Relaxed point defects in Nb10Ge7 (P-31m)

Each is one defect in a periodic cell, named by the atoms that it adds and removes. Nearby atoms may have rearranged, and its site needn't be the most stable one. Unless it was free, the lattice is the bulk crystal's, which may come from another functional.

One Nb vacancy (Ge21Nb29), relaxed in r2SCAN:
50
Lattice="3.9033 -6.7608 5.3903 -7.8067 0 5.3903 -3.9033 -6.7608 -5.3903" pbc="T T T"
Nb -5.955 -6.761 -1.451
Nb -2.867 -8.599 -1.396
Ge -8.664 -6.761 -1.382
Nb -2.867 -4.923 -1.396
Ge -1.5 -10.909 -1.311
Ge -1.5 -2.613 -1.311
Nb -3.898 -11.256 0.005
Ge -3.888 -6.761 -0.008
Nb -3.898 -2.266 0.005
Ge -11.42 -6.761 0.255
Ge -6.291 -10.879 1.345
Ge -2.377 -9.399 1.336
Ge -7.079 -6.761 1.306
Ge -2.377 -4.123 1.336
Ge -6.291 -2.642 1.345
Ge 0.864 -6.761 1.377
Nb -1.05 -11.755 1.466
Nb -4.945 -8.51 1.467
Nb -1.84 -6.761 1.489
Nb -4.945 -5.011 1.467
Nb -1.05 -1.767 1.466
Nb -3.909 -11.255 2.688
Nb -7.84 -9.015 2.704
Nb 0.02 -9.028 2.694
Nb -7.84 -4.506 2.704
Nb 0.02 -4.494 2.694
Nb -3.909 -2.266 2.688
Nb -6.779 -11.78 3.942
Nb -2.872 -8.53 3.941
Nb -5.993 -6.761 3.87
Nb -2.872 -4.991 3.941
Nb -6.779 -1.741 3.942
Nb 1.956 -6.761 4.036
Ge -1.531 -10.879 4.065
Ge -5.443 -9.402 4.05
Ge -8.717 -6.761 4.081
Ge -0.795 -6.761 4.058
Ge -5.443 -4.12 4.05
Ge -1.531 -2.642 4.065
Nb -3.903 -11.229 5.381
Nb -7.782 -9.025 5.417
Ge -3.948 -6.761 5.381
Nb -7.782 -4.497 5.417
Nb -3.903 -2.292 5.381
Ge -6.274 -11.044 6.728
Ge 0.846 -6.761 6.722
Ge -6.274 -2.478 6.728
Nb -1.864 -6.761 6.813
Nb -4.951 -8.548 6.851
Nb -4.951 -4.974 6.851
